Relaxed point defects in InGa7Mg4Te16 (P-4)

Each is one defect in a periodic cell, named by the atoms that it adds and removes. Nearby atoms may have rearranged, and its site needn't be the most stable one. Unless it was free, the lattice is the bulk crystal's, which may come from another functional.

In in place of one Ga atom (Ga13In3Mg8Te32, charge -2), relaxed in r2SCAN:
56
Lattice="-8.8043 -8.8043 0 8.8043 -8.8043 0 0 -8.8043 11.9404" pbc="T T T"
In 0.002 -17.609 0.123
In -0.012 -8.792 0.123
Te 2.094 -13.316 1.283
Te -2.094 -13.107 1.3
Te 2.102 -4.49 1.276
Te -2.107 -4.326 1.286
Te -2.448 -8.887 1.538
Te 6.37 -8.939 1.539
Te -6.367 -8.729 1.543
Te 2.422 -8.672 1.544
Mg -2.226 -15.348 3.013
Ga 2.341 -15.312 3.008
Mg -6.557 -11.1 3.044
Ga -2.296 -11.099 3.008
Mg 2.264 -11.077 2.996
Ga 6.511 -11.148 3.025
Ga 2.336 -6.458 3.034
Mg -2.213 -6.523 3.054
Te 0.162 -15.563 4.498
Te -0.115 -10.862 4.493
Te -0.132 -19.796 4.571
Te 4.485 -11.454 4.648
Te 0.169 -6.624 4.578
Te -4.435 -14.952 4.659
Te 4.35 -14.967 4.663
Te -4.3 -11.437 4.657
Ga -4.442 -8.799 5.622
Ga 4.353 -8.802 5.6
Ga 0.004 -22.014 5.994
In 0.009 -13.212 6.008
Te 2.13 -17.741 7.315
Te -2.184 -17.475 7.275
Te 2.126 -8.956 7.307
Te -2.178 -8.687 7.291
Te 6.552 -13.309 7.367
Te -6.562 -13.105 7.385
Te -2.387 -13.302 7.455
Te 2.381 -13.117 7.482
Ga 2.153 -19.767 8.942
Mg -2.211 -19.731 8.881
Mg -6.606 -15.489 8.895
Ga -2.224 -15.475 8.941
Ga 6.625 -15.458 8.916
Mg -2.235 -10.915 8.936
Mg 2.223 -15.504 8.954
Ga 2.198 -10.949 8.975
Te -0.086 -24.069 10.518
Te 0.059 -19.954 10.545
Te -0.107 -15.263 10.513
Te 0.077 -11.156 10.542
Te 4.264 -19.752 10.559
Te -4.478 -19.734 10.562
Te -4.323 -15.488 10.567
Te 4.542 -15.468 10.569
Ga -4.39 -21.998 11.918
Ga -4.412 -13.213 11.911

In in place of one Mg atom (Ga28In5Mg15Te64, charge +1), relaxed in r2SCAN:
112
Lattice="8.8043 8.8043 -11.9404 8.8043 -8.8043 -11.9404 -8.8043 8.8043 -11.9404" pbc="T T T"
Te 8.697 6.652 -31.24
Te 6.523 4.306 -28.53
Te 11.094 4.52 -28.54
Te 6.675 8.902 -28.488
Ga 6.598 2.234 -26.904
Ga 11.02 6.539 -26.858
Mg 6.573 6.581 -26.893
Ga 6.574 11.029 -26.946
Te 4.521 2.14 -25.268
Te 13.325 2.147 -25.273
Te 8.704 2.403 -25.331
Te 8.898 6.394 -25.321
Te 4.279 6.661 -25.266
Te 4.538 10.942 -25.267
In 8.804 0.006 -23.879
Ga 4.4 4.4 -23.89
Ga 13.209 4.393 -23.873
In 8.811 8.768 -23.844
Te 2.146 4.288 -22.503
Te 10.956 4.284 -22.493
Te 6.653 4.518 -22.5
Te 2.146 13.081 -22.504
Te 6.404 -0.104 -22.437
Te 15.221 -0.105 -22.438
Te 2.398 0.096 -22.444
Te 11.2 0.099 -22.435
Te 6.405 8.708 -22.427
Te 2.398 8.915 -22.442
Ga 6.574 -2.201 -20.865
Mg 11.017 -2.21 -20.859
Ga 15.367 -2.202 -20.864
Ga 2.235 2.204 -20.888
Mg 6.597 2.217 -20.876
Ga 11.038 2.202 -20.863
Mg 15.382 2.211 -20.873
Mg 2.216 6.591 -20.887
Ga 6.573 6.589 -20.862
Mg 11.023 6.579 -20.863
Ga 2.235 11.011 -20.862
Mg 2.214 15.384 -20.887
Mg -2.211 11.019 -20.847
Mg 6.583 11.023 -20.849
Te 8.687 -2.137 -19.284
Te 0.116 2.113 -19.298
Te 8.916 2.134 -19.288
Te -0.106 6.664 -19.29
Te 8.69 6.679 -19.287
Te 0.122 10.934 -19.277
Te 4.491 -2.289 -19.231
Te 13.306 -2.3 -19.226
Te 4.299 2.3 -19.242
Te 13.106 2.284 -19.23
Te 4.491 6.534 -19.236
Te 4.295 11.099 -19.218
Ga -0.03 4.382 -17.969
Ga 4.431 0.015 -17.939
Ga 13.199 -0.004 -17.906
Ga 8.813 4.405 -17.939
Ga -4.403 8.806 -17.889
Ga 4.409 8.813 -17.89
Ga -0.005 13.201 -17.922
Te 6.518 -4.5 -16.6
Te 11.092 -4.307 -16.601
Te -2.277 4.312 -16.598
Te 6.516 4.321 -16.613
Te 2.294 4.529 -16.618
Te 11.089 4.497 -16.599
Te 2.132 -0.13 -16.549
Te 10.944 -0.111 -16.531
Te 6.663 0.101 -16.538
Te 2.131 8.682 -16.54
Te -2.131 8.918 -16.54
Te 6.671 8.917 -16.531
Ga 6.604 -6.562 -14.964
Mg 6.594 -2.233 -14.957
Ga 11.011 -2.242 -14.97
In 2.218 2.226 -14.972
Ga 6.628 2.247 -15.014
Mg 11.022 2.218 -14.96
Mg -2.217 6.599 -14.959
Mg 6.61 6.591 -14.958
Ga 11.006 6.568 -14.971
Mg 2.219 11.025 -14.956
Ga 2.202 6.601 -14.923
Te 8.704 -6.391 -13.388
Te 8.909 -2.412 -13.39
Te -0.113 2.406 -13.369
Te 8.684 2.414 -13.389
Te 0.097 6.389 -13.375
Te 8.914 6.39 -13.381
Te 4.297 -2.141 -13.314
Te 4.531 2.137 -13.32
Te -4.519 6.658 -13.338
Te 4.299 6.656 -13.329
In 8.813 -0.005 -11.96
Ga -4.408 4.407 -11.952
Ga 4.388 4.431 -11.908
Te 6.663 -4.289 -10.556
Te 6.655 4.506 -10.555
Te 6.432 -0.095 -10.484
Te 2.407 0.105 -10.486
Te 2.139 4.284 -10.543
Te -2.164 4.51 -10.55
Ga 6.561 -2.215 -8.924
Ga 2.235 2.206 -8.902
Te 4.502 -2.286 -7.285
Te 0.11 2.13 -7.34
Te 4.305 2.292 -7.279
Ga 0.001 4.401 -5.981
Te 2.135 -0.11 -4.594
Mg 2.22 2.219 -3.018
In 0.003 0.002 -0.02

Ga in place of one Mg atom (Ga29In4Mg15Te64, charge +1), relaxed in r2SCAN:
112
Lattice="8.8043 8.8043 -11.9404 8.8043 -8.8043 -11.9404 -8.8043 8.8043 -11.9404" pbc="T T T"
Te 8.689 6.657 -31.26
Te 6.527 4.309 -28.534
Te 11.082 4.564 -28.525
Te 6.681 8.902 -28.494
Ga 6.599 2.24 -26.902
Mg 6.578 6.587 -26.893
Mg 2.217 11.023 -26.881
Te 4.52 2.142 -25.269
Te 13.314 2.146 -25.273
Te 8.71 2.403 -25.338
Te 8.896 6.401 -25.307
Te 4.284 6.668 -25.268
Te 4.571 10.946 -25.276
Ga 4.401 4.405 -23.896
Ga 13.204 4.398 -23.878
Te 15.206 -0.111 -22.456
Te 2.395 0.101 -22.453
Te 2.146 4.291 -22.512
Te 10.954 4.288 -22.489
Te 6.653 4.53 -22.505
Te 2.15 13.078 -22.51
Te 6.405 -0.1 -22.44
Te 11.196 0.101 -22.429
Te 6.428 8.723 -22.436
Te 2.401 8.92 -22.45
Ga 6.569 -2.188 -20.851
Ga 15.354 -2.209 -20.881
Ga 2.237 2.208 -20.893
Mg 6.599 2.226 -20.883
Ga 11.039 2.205 -20.858
Mg 15.381 2.203 -20.882
Mg 2.22 6.595 -20.893
Ga 6.58 6.601 -20.865
Ga 2.234 11.01 -20.858
Mg 2.212 15.388 -20.894
Mg 11.008 -2.204 -20.849
Mg -2.214 11.017 -20.839
Te 8.682 -2.121 -19.272
Te 0.113 2.093 -19.315
Te 8.912 2.129 -19.291
Te 4.304 2.325 -19.257
Te -0.089 6.648 -19.281
Te 8.695 6.679 -19.285
Te 0.12 10.933 -19.271
Te 4.476 -2.261 -19.222
Te 13.301 -2.296 -19.228
Te 13.113 2.284 -19.231
Te 4.493 6.532 -19.244
Te 4.292 11.1 -19.209
Ga -0.007 4.352 -17.968
Ga 13.203 -0.002 -17.904
Ga 4.412 0.051 -17.933
Ga 8.809 4.401 -17.941
Ga -4.401 8.804 -17.891
Ga 4.401 8.804 -17.893
Ga -0.002 13.214 -17.932
Te 6.518 -4.497 -16.597
Te 11.081 -4.299 -16.596
Te -2.265 4.313 -16.611
Te 6.51 4.326 -16.619
Te 11.08 4.495 -16.588
Te 10.945 -0.104 -16.526
Te 2.141 0 -16.474
Te 6.654 0.111 -16.549
Te 2.285 4.401 -16.537
Te 2.136 8.65 -16.525
Te -2.135 8.922 -16.534
Te 6.658 8.918 -16.525
Ga 6.596 -6.56 -14.96
Mg 6.584 -2.223 -14.958
Ga 11.011 -2.234 -14.966
Ga -2.186 2.232 -15.015
Ga 2.216 2.226 -14.974
Ga 6.576 2.247 -15.018
Mg -2.214 6.598 -14.959
Mg 6.597 6.588 -14.952
Ga 11.008 6.569 -14.965
Mg 2.219 11.03 -14.972
Ga 2.207 -2.208 -14.903
Ga 2.208 6.553 -14.915
Te 0.014 2.387 -13.461
Te 8.701 -6.394 -13.392
Te 8.903 -2.403 -13.395
Te 4.397 2.15 -13.404
Te 8.648 2.407 -13.398
Te 0.094 6.384 -13.371
Te 8.908 6.389 -13.385
Te 4.3 -2.126 -13.303
Te -4.514 6.656 -13.335
Te 4.293 6.657 -13.313
In 8.805 0 -11.958
In 8.802 8.804 -11.964
In 0.041 -0.013 -11.913
Ga -4.396 4.404 -11.95
Ga 4.344 4.413 -11.92
In 0.001 8.808 -11.946
Te 6.657 -4.29 -10.555
Te 6.618 4.491 -10.567
Te 6.431 -0.102 -10.469
Te 2.423 0.107 -10.464
Te 2.113 4.289 -10.526
Te -2.164 4.519 -10.532
Mg 2.227 -2.226 -8.911
Ga 6.57 -2.224 -8.908
Mg -2.224 2.224 -8.899
Ga 2.231 2.209 -8.889
Te 4.509 -2.297 -7.27
Te 0.105 2.124 -7.328
Te 4.306 2.294 -7.269
Ga -0.004 4.404 -5.988
Te 2.137 -0.113 -4.593
Mg 2.219 2.22 -3.017

Mg in place of one Ga atom (Ga27In4Mg17Te64, charge -1), relaxed in r2SCAN:
112
Lattice="8.8043 8.8043 -11.9404 8.8043 -8.8043 -11.9404 -8.8043 8.8043 -11.9404" pbc="T T T"
Te 8.692 6.667 -31.225
Te 6.526 4.289 -28.524
Te 11.075 4.502 -28.533
Te 6.663 8.935 -28.493
Ga 2.251 6.634 -26.921
Mg 6.541 6.604 -26.911
Ga 11 6.57 -26.899
Mg 2.225 11.008 -26.89
Te 8.68 2.388 -25.362
Te 4.515 2.017 -25.324
Te 13.32 2.145 -25.27
Te 8.883 6.399 -25.347
Te 4.286 6.782 -25.324
Te 4.515 10.932 -25.242
In 0.01 0.009 -23.888
In 8.796 0.012 -23.888
Mg 4.395 4.4 -23.884
Ga 13.203 4.401 -23.875
In 8.791 8.795 -23.889
Ga 4.401 13.205 -23.89
Te 10.938 4.286 -22.511
Te 2.153 13.087 -22.485
Te 6.412 -0.081 -22.413
Te 15.214 -0.098 -22.438
Te 2.375 0.123 -22.393
Te 11.192 0.106 -22.427
Te 2.022 4.285 -22.434
Te 6.77 4.519 -22.436
Te 6.424 8.681 -22.398
Te 2.386 8.883 -22.406
Mg 2.213 -2.215 -20.865
Ga 6.568 -2.195 -20.862
Mg 11.02 -2.213 -20.864
Ga 15.373 -2.198 -20.86
Mg -2.206 2.223 -20.87
Ga 11.03 2.218 -20.862
Mg 11.005 6.58 -20.869
Mg -2.218 11.015 -20.863
Ga 2.231 10.999 -20.859
Mg 6.588 11.015 -20.865
Ga 2.166 2.251 -20.836
Mg 6.603 2.261 -20.85
Mg 2.194 6.54 -20.845
Ga 6.628 6.553 -20.84
Te 8.692 -2.13 -19.291
Te 8.929 2.131 -19.263
Te -0.132 6.67 -19.261
Te 0.108 10.931 -19.287
Te 4.498 -2.281 -19.227
Te 13.303 -2.271 -19.23
Te 0.07 2.099 -19.23
Te 4.286 2.281 -19.24
Te 13.113 2.302 -19.249
Te 4.513 6.519 -19.238
Te 8.726 6.702 -19.235
Te 4.304 11.079 -19.227
Ga 4.395 0.012 -17.904
Ga 13.196 0.023 -17.902
Ga -0.028 4.392 -17.923
Ga 8.826 4.411 -17.926
Ga -4.396 8.78 -17.9
Ga 4.406 8.789 -17.901
Ga -0.014 13.199 -17.925
Te 6.529 -4.499 -16.595
Te 11.078 -4.284 -16.582
Te 10.908 -0.076 -16.589
Te -2.301 4.314 -16.571
Te 6.537 4.307 -16.593
Te 2.261 4.501 -16.591
Te 11.098 4.494 -16.571
Te -2.11 8.883 -16.585
Te 2.136 -0.112 -16.529
Te 6.659 0.114 -16.53
Te 2.141 8.691 -16.531
Te 6.665 8.917 -16.526
Ga 6.605 -6.566 -14.958
Mg 6.59 -2.216 -14.954
Ga -2.224 2.233 -14.956
Mg 2.212 2.218 -14.957
Ga 6.602 2.24 -14.961
Ga 2.2 6.567 -14.959
Mg 6.592 6.586 -14.954
Ga 11.022 6.574 -14.956
Mg -6.544 11.005 -14.974
Ga -2.254 10.981 -14.981
Mg 2.212 11.021 -14.955
Mg -2.227 6.602 -14.947
Te 8.722 -6.403 -13.409
Te 8.926 -2.39 -13.421
Te -0.108 2.397 -13.391
Te 8.706 2.399 -13.383
Te 0.097 6.402 -13.381
Te 8.91 6.404 -13.386
Te 4.284 -2.149 -13.33
Te 4.515 2.142 -13.327
Te -4.519 6.672 -13.303
Te 4.287 6.658 -13.327
In 8.811 -0.013 -11.947
Ga 4.401 4.4 -11.943
Te 6.662 -4.287 -10.57
Te 6.413 -0.107 -10.489
Te 2.389 0.097 -10.495
Te 2.151 4.285 -10.549
Te -2.156 4.519 -10.544
Te 6.65 4.518 -10.547
Ga 6.573 -2.219 -8.921
Ga 2.231 2.198 -8.919
Te 4.491 -2.305 -7.307
Te 0.109 2.135 -7.342
Te 4.302 2.269 -7.291
Ga 0.012 4.409 -5.984
Te 2.135 -0.129 -4.614

Mg in place of one In atom (Ga28In3Mg17Te64, charge -1), relaxed in r2SCAN:
112
Lattice="8.8043 8.8043 -11.9404 8.8043 -8.8043 -11.9404 -8.8043 8.8043 -11.9404" pbc="T T T"
Te 8.686 6.664 -31.246
Te 6.525 4.309 -28.536
Te 11.081 4.5 -28.537
Te 6.666 8.912 -28.477
Ga 6.586 2.24 -26.907
Mg 6.582 6.587 -26.898
Ga 11.015 6.57 -26.909
Te 4.509 2.143 -25.278
Te 13.326 2.155 -25.286
Te 8.698 2.398 -25.339
Te 8.907 6.397 -25.332
Te 4.282 6.654 -25.271
Te 4.514 10.95 -25.268
In 8.803 0.001 -23.877
Ga 4.391 4.394 -23.884
Ga 13.213 4.393 -23.884
Te 15.23 -0.104 -22.46
Te 2.378 0.102 -22.459
Te 2.161 4.281 -22.474
Te 10.96 4.285 -22.491
Te 6.65 4.511 -22.497
Te 2.152 13.1 -22.484
Te 6.402 -0.101 -22.444
Te 11.205 0.101 -22.444
Te 6.42 8.701 -22.421
Te 2.378 8.906 -22.419
Mg 2.22 -2.164 -20.89
Ga 6.559 -2.2 -20.865
Mg 11.033 -2.211 -20.864
Ga 15.354 -2.153 -20.888
Ga 2.252 2.151 -20.886
Mg 6.571 2.209 -20.864
Ga 11.044 2.199 -20.862
Mg 15.387 2.159 -20.89
Mg 2.214 6.578 -20.862
Ga 6.57 6.587 -20.857
Mg 11.019 6.579 -20.859
Mg -2.215 11.027 -20.863
Ga 2.236 11.022 -20.858
Te 8.693 -2.133 -19.302
Te 0.116 2.138 -19.302
Te 8.91 2.129 -19.298
Te -0.116 6.669 -19.283
Te 8.692 6.667 -19.285
Te 0.114 10.938 -19.281
Te 4.499 -2.288 -19.222
Te 13.306 -2.293 -19.214
Te 4.3 2.292 -19.213
Te 13.107 2.285 -19.224
Te 4.501 6.522 -19.225
Te 4.305 11.086 -19.224
Ga 4.41 0.003 -17.898
Ga 13.197 -0.004 -17.898
Ga 0.001 4.39 -17.939
Ga 8.809 4.394 -17.925
Ga -4.413 8.803 -17.882
Ga 4.413 8.805 -17.88
Ga -0.003 13.219 -17.939
Te 6.519 -4.498 -16.602
Te 11.084 -4.306 -16.599
Te -2.277 4.305 -16.594
Te 6.528 4.309 -16.594
Te 2.279 4.496 -16.598
Te 11.095 4.501 -16.61
Te 2.138 -0.11 -16.535
Te 10.937 -0.106 -16.521
Te 6.671 0.106 -16.523
Te 2.137 8.691 -16.533
Te -2.135 8.917 -16.537
Te 6.663 8.919 -16.519
Mg 6.598 -2.229 -14.953
Ga 10.999 -2.242 -14.963
Ga -2.213 2.234 -14.969
Mg 2.222 2.217 -14.961
Ga 6.607 2.243 -14.962
Mg 11.012 2.232 -14.958
Mg -2.22 6.587 -14.957
Ga 2.216 6.564 -14.965
Mg 2.223 11.022 -14.958
Ga 6.652 -6.551 -14.94
Mg 10.968 -6.584 -14.936
Mg 6.644 6.585 -14.929
Ga 10.958 6.551 -14.941
Te 8.702 -6.423 -13.367
Te 8.908 -2.423 -13.371
Te -0.104 2.404 -13.395
Te 8.701 2.421 -13.375
Te 0.106 6.403 -13.393
Te 8.91 6.421 -13.362
Te 4.287 -2.148 -13.328
Te 4.52 2.149 -13.329
Te -4.522 6.647 -13.348
Te 4.294 6.657 -13.337
In -0.001 0 -11.952
In 8.804 0.001 -11.97
Ga -4.41 4.41 -11.945
Ga 4.41 4.408 -11.941
Te 2.152 4.29 -10.552
Te -2.155 4.517 -10.554
Te 6.654 -4.299 -10.544
Te 6.426 -0.103 -10.479
Te 2.382 0.1 -10.481
Te 6.643 4.52 -10.536
Ga 6.567 -2.219 -8.92
Mg -2.217 2.222 -8.92
Ga 2.229 2.213 -8.915
Te 4.499 -2.284 -7.285
Te 0.108 2.134 -7.341
Te 4.301 2.28 -7.287
Ga -0.005 4.41 -5.985
Te 2.143 -0.116 -4.579
Mg 0 0.001 -0.002
